Relaxed surfaces of PrOs2 (Ama2)

Miller indices refer to the conventional cell with roughly a = 9.2 Å, b = 9.2 Å, c = 5.3 Å. A slab's termination, or an adsorbate's site, needn't be the most stable one. Unless it was free, the lattice is the bulk crystal's, which may come from another functional.

A (100) slab (32 Os and 16 Pr atoms), relaxed in r2SCAN+rVV10 with the first 26 atoms held:
48
Lattice="5.3584 0 0 -0.0222 9.2938 0 0 0 33.7685" pbc="T T F"
Os 3.971 2.396 12.332
Os 1.281 7.043 12.332
Pr 1.329 0.778 12.919
Pr 3.997 5.425 12.919
Os 4.023 0.576 14.608
Os 2.786 3.011 14.608
Os 0.036 3.064 14.608
Os 1.333 5.222 14.608
Os 0.096 7.658 14.608
Os 2.704 7.711 14.608
Pr 1.329 0.778 16.297
Pr 3.997 5.425 16.297
Os 3.971 2.396 16.884
Os 1.281 7.043 16.884
Pr 1.331 3.882 17.471
Pr 3.999 8.529 17.471
Os 0.166 1.444 19.16
Os 2.683 1.494 19.16
Os 4.028 3.73 19.16
Os -0.007 6.141 19.16
Os 2.834 6.091 19.16
Os 1.338 8.377 19.16
Pr 1.331 3.882 20.849
Pr 3.999 8.529 20.849
Os 3.971 2.396 21.436
Os 1.281 7.043 21.436
Os 1.346 6.996 8.325
Pr 4.025 8.646 8.263
Pr 1.349 3.736 8.394
Os 5.318 1.546 10.036
Os 2.807 6.147 10.011
Os 5.273 6.17 10.042
Os 1.329 8.759 9.977
Os 2.766 1.554 10.058
Os 4.02 3.908 10.086
Pr 1.32 3.886 11.738
Pr 3.989 8.555 11.739
Pr 1.301 0.793 22.034
Pr 3.988 5.472 22.03
Os 0.027 3.163 23.723
Os 2.504 3.202 23.739
Os 1.324 5.43 23.699
Os 2.539 7.722 23.705
Os 5.293 7.763 23.742
Os 3.953 0.559 23.807
Os 3.946 2.323 25.43
Pr 4.042 5.552 25.397
Pr 1.275 0.612 25.488
